Relaxed structures: Pm-3m TiRu(100) on Fm-3m Cu(111)

3 cells of TiRu(100) on 5 of Cu(111), with [011] along [1-21]; the film is strained by +0.9% and −2.9% in the plane and +0.5% along its normal. The learned potential PET-MAD placed the film on the substrate, for up to three pairs of terminations. DFT then relaxed up to 6 Å on each side of the interface, with the rest of the substrate held and the rest of the film rigid, and the same atoms of each slab alone.

The interface (30 Cu, 12 Ru and 12 Ti atoms), relaxed in r2SCAN+rVV10:
54
Lattice="0 4.3716 0 -6.3098 -2.1858 0 0 0 36" pbc="T T F"
Cu -5.047 -1.462 6.573
Cu -3.785 0.724 6.573
Cu -1.261 0.724 6.573
Cu -2.523 2.909 6.573
Cu 0.001 2.909 6.573
Cu -3.786 -0.734 8.6
Cu -5.048 1.452 8.6
Cu -2.524 1.452 8.6
Cu 0 1.452 8.6
Cu -1.262 3.638 8.6
Cu -6.305 -2.184 10.633
Cu -5.043 0.002 10.633
Cu -2.519 0.002 10.633
Cu -3.781 2.188 10.633
Cu -1.257 2.188 10.633
Cu -5.052 -1.453 12.697
Cu -3.789 0.731 12.687
Cu -1.265 0.736 12.675
Cu -2.529 2.922 12.675
Cu -0.005 2.917 12.684
Cu -3.774 -0.724 14.743
Cu -5.046 1.44 14.735
Cu -2.516 1.485 14.712
Cu -0.009 1.462 14.745
Cu -1.264 3.669 14.711
Cu -5.041 -0.114 16.807
Cu -2.49 0.083 16.773
Cu -6.291 2.142 16.766
Cu -3.8 2.137 16.768
Cu -1.289 2.272 16.777
Ru -0.845 1.06 18.906
Ru -5.063 1.171 18.915
Ru -2.957 3.252 18.903
Ti -5.057 -1.064 20.226
Ti -2.952 1.088 20.218
Ti -0.855 3.271 20.224
Ru -5.057 1.099 21.878
Ru -0.851 1.097 21.877
Ru -2.954 3.283 21.875
Ti -5.057 -1.087 23.337
Ti -2.954 1.098 23.335
Ti -0.851 3.284 23.336
Ru -5.057 1.098 24.914
Ru -0.851 1.098 24.914
Ru -2.954 3.284 24.914
Ti -5.058 -1.086 26.435
Ti -2.955 1.1 26.435
Ti -0.852 3.286 26.435
Ru -5.058 1.094 28.02
Ru -0.851 1.094 28.02
Ru -2.955 3.28 28.02
Ti -5.056 -1.085 29.468
Ti -2.952 1.101 29.468
Ti -0.849 3.287 29.468

The strained slab of Pm-3m TiRu(100) alone (12 Ru and 12 Ti atoms), relaxed in r2SCAN+rVV10:
24
Lattice="0 4.3716 0 -6.3098 -2.1858 0 0 0 24" pbc="T T F"
Ru -5.05 1.093 6.733
Ru -0.844 1.093 6.733
Ru -2.947 3.279 6.733
Ti -5.05 -1.093 8.007
Ti -2.947 1.093 8.007
Ti -0.843 3.279 8.007
Ru -5.05 1.093 9.655
Ru -0.843 1.093 9.655
Ru -2.946 3.279 9.655
Ti -5.05 -1.091 11.115
Ti -2.946 1.095 11.115
Ti -0.843 3.28 11.115
Ru -5.05 1.094 12.69
Ru -0.843 1.094 12.69
Ru -2.946 3.28 12.69
Ti -5.05 -1.09 14.211
Ti -2.947 1.096 14.211
Ti -0.844 3.282 14.211
Ru -5.05 1.091 15.796
Ru -0.844 1.091 15.796
Ru -2.947 3.276 15.796
Ti -5.048 -1.088 17.244
Ti -2.945 1.097 17.244
Ti -0.841 3.283 17.244

The interface (30 Cu, 12 Ru and 12 Ti atoms), relaxed in r2SCAN+rVV10:
54
Lattice="0 4.3716 0 -6.3098 -2.1858 0 0 0 36" pbc="T T F"
Cu -5.047 -1.462 6.507
Cu -3.785 0.724 6.507
Cu -1.261 0.724 6.507
Cu -2.523 2.909 6.507
Cu 0.001 2.909 6.507
Cu -3.786 -0.734 8.535
Cu -5.048 1.452 8.535
Cu -2.524 1.452 8.535
Cu 0 1.452 8.535
Cu -1.262 3.638 8.535
Cu -6.305 -2.184 10.567
Cu -5.043 0.002 10.567
Cu -2.519 0.002 10.567
Cu -3.781 2.188 10.567
Cu -1.257 2.188 10.567
Cu -5.043 -1.468 12.62
Cu -6.305 0.727 12.6
Cu -3.784 0.716 12.634
Cu -1.263 0.728 12.599
Cu -2.525 2.906 12.619
Cu -6.303 -0.718 14.625
Cu -1.253 3.656 14.622
Cu -3.779 -0.764 14.69
Cu -5.043 1.441 14.675
Cu -2.514 1.445 14.67
Cu -5.052 -0.052 16.739
Cu -2.508 -0.043 16.73
Cu -0.012 0.048 16.678
Cu -1.243 2.238 16.673
Cu -3.78 2.073 16.813
Ti -3.745 -0.872 18.993
Ti -1.635 1.244 18.983
Ti -5.848 1.252 18.985
Ru -5.846 -0.915 20.502
Ru -3.742 1.275 20.497
Ru -1.638 3.457 20.502
Ti -3.742 -0.916 22.081
Ti -5.846 1.27 22.079
Ti -1.639 1.27 22.079
Ru -5.845 -0.919 23.588
Ru -3.742 1.268 23.587
Ru -1.639 3.452 23.587
Ti -3.743 -0.919 25.161
Ti -5.846 1.267 25.161
Ti -1.639 1.267 25.161
Ru -5.845 -0.921 26.631
Ru -3.742 1.265 26.631
Ru -1.639 3.451 26.631
Ti -3.743 -0.922 28.278
Ti -5.846 1.263 28.278
Ti -1.639 1.263 28.278
Ru -5.846 -0.92 29.529
Ru -3.742 1.265 29.529
Ru -1.639 3.451 29.529

The strained slab of Pm-3m TiRu(100) alone (12 Ru and 12 Ti atoms), relaxed in r2SCAN+rVV10:
24
Lattice="0 4.3716 0 -6.3098 -2.1858 0 0 0 24" pbc="T T F"
Ti -3.739 -0.956 6.775
Ti -5.842 1.23 6.775
Ti -1.635 1.23 6.775
Ru -5.841 -0.951 8.175
Ru -3.738 1.235 8.175
Ru -1.634 3.421 8.175
Ti -3.738 -0.952 9.799
Ti -5.841 1.234 9.799
Ti -1.635 1.234 9.799
Ru -5.841 -0.951 11.287
Ru -3.738 1.235 11.287
Ru -1.635 3.42 11.287
Ti -3.738 -0.951 12.873
Ti -5.841 1.235 12.873
Ti -1.635 1.235 12.873
Ru -5.841 -0.952 14.342
Ru -3.737 1.234 14.342
Ru -1.634 3.42 14.342
Ti -3.738 -0.954 15.99
Ti -5.841 1.232 15.99
Ti -1.635 1.232 15.99
Ru -5.841 -0.952 17.24
Ru -3.738 1.234 17.24
Ru -1.634 3.42 17.24
